Relaxed structures: Fm-3m Ir2P(111) on P-6m2 WC(10-10)

3 cells of Ir2P(111) on 5 of WC(10-10), with [10-1] along [1-213]; the film is strained by +4.1% and −0.6% in the plane and −2.1% along its normal. The learned potential PET-MAD placed the film on the substrate, for up to three pairs of terminations. DFT then relaxed up to 6 Å on each side of the interface, with the rest of the substrate held and the rest of the film rigid, and the same atoms of each slab alone.

The interface (25 C, 24 Ir, 12 P and 25 W atoms), relaxed in r2SCAN+rVV10:
86
Lattice="2.8329 2.9049 0 -8.4986 5.8098 0 0 0 38.4" pbc="T T F"
W -2.835 2.905 7.513
W -0.002 2.905 7.513
W 2.83 2.904 7.513
W -5.668 5.809 7.513
W -2.835 5.809 7.513
C -1.42 1.452 8.239
C 1.413 1.452 8.239
C -4.253 4.357 8.239
C -1.42 4.357 8.239
C -4.253 7.262 8.239
W -0.001 1.452 9.944
W -5.667 4.357 9.944
W -2.834 4.357 9.944
W -0.001 4.357 9.944
W -5.667 7.262 9.944
C -1.421 2.905 10.8
C 1.411 2.905 10.8
C -7.087 5.81 10.8
C -4.254 5.81 10.8
C -1.422 5.81 10.8
W 0 0 12.474
W -2.833 2.905 12.474
W 0 2.905 12.474
W -5.666 5.81 12.474
W -2.833 5.81 12.474
C -1.416 1.452 13.313
C 1.416 1.452 13.313
C -4.249 4.357 13.313
C -1.416 4.357 13.313
C -4.249 7.262 13.313
W 0.002 1.447 14.987
W -0.005 4.348 14.976
W -5.662 4.371 15.001
W -2.837 4.359 14.989
W -5.66 7.269 15.002
C -1.433 2.893 15.804
C 1.416 2.903 15.817
C -7.058 5.82 15.847
C -1.423 5.809 15.83
C -4.242 5.818 15.853
W -0.012 0.009 17.517
W -2.829 2.889 17.486
W -0.011 2.901 17.471
W -2.819 5.807 17.523
W -5.661 5.812 17.555
C -1.448 1.375 18.237
C -1.475 4.332 18.224
C 1.397 1.541 18.262
C -4.134 4.348 18.252
C -4.216 7.288 18.28
Ir 1.227 2.953 19.893
Ir -2.684 4.202 19.892
Ir -6.522 5.009 20.119
P -1.02 2.56 20.86
P -4.887 3.439 20.866
P -5.842 7.24 20.92
Ir -0.378 4.754 21.512
Ir 0.457 0.878 21.642
Ir -4.264 5.648 21.65
Ir -1.087 2.557 23.192
Ir -4.85 3.421 23.178
Ir -5.819 7.352 23.226
P 0.482 0.915 23.984
P -0.447 4.787 23.956
P -4.231 5.749 23.986
Ir 1.12 3.204 24.744
Ir -6.423 5.105 24.749
Ir -2.677 4.15 24.754
Ir 0.48 0.972 26.33
Ir -0.465 4.845 26.33
Ir -4.242 5.814 26.33
P 1.109 3.243 27.093
P -2.668 4.211 27.093
P -6.446 5.179 27.093
Ir -1.097 2.617 27.889
Ir -4.874 3.585 27.889
Ir -5.818 7.459 27.889
Ir 1.095 3.319 29.406
Ir -2.682 4.288 29.406
Ir -6.459 5.256 29.406
P -1.115 2.704 30.287
P -4.892 3.673 30.287
P -5.836 7.546 30.287
Ir 0.462 1.087 30.889
Ir -0.482 4.96 30.889
Ir -4.259 5.928 30.889

The strained slab of Fm-3m Ir2P(111) alone (24 Ir and 12 P atoms), relaxed in r2SCAN+rVV10:
36
Lattice="2.8329 2.9049 0 -8.4986 5.8098 0 0 0 24" pbc="T T F"
Ir 1.148 3.082 6.634
Ir -2.629 4.051 6.634
Ir -6.406 5.019 6.634
P -1.055 2.438 7.285
P -4.832 3.406 7.285
P -5.777 7.279 7.285
Ir 0.521 0.841 8.105
Ir -0.424 4.714 8.105
Ir -4.201 5.682 8.105
Ir -1.063 2.502 9.634
Ir -4.84 3.471 9.634
Ir -5.784 7.344 9.634
P 0.509 0.918 10.44
P -0.435 4.791 10.44
P -4.212 5.759 10.44
Ir 1.139 3.182 11.202
Ir -2.639 4.15 11.202
Ir -6.416 5.119 11.202
Ir 0.486 0.977 12.787
Ir -0.458 4.851 12.787
Ir -4.235 5.819 12.787
P 1.116 3.248 13.551
P -2.662 4.216 13.551
P -6.439 5.185 13.551
Ir -1.09 2.622 14.347
Ir -4.867 3.591 14.347
Ir -5.811 7.464 14.347
Ir 1.102 3.325 15.863
Ir -2.675 4.293 15.863
Ir -6.452 5.261 15.863
P -1.108 2.71 16.745
P -4.885 3.678 16.745
P -5.829 7.551 16.745
Ir 0.469 1.092 17.347
Ir -0.475 4.965 17.347
Ir -4.253 5.933 17.347
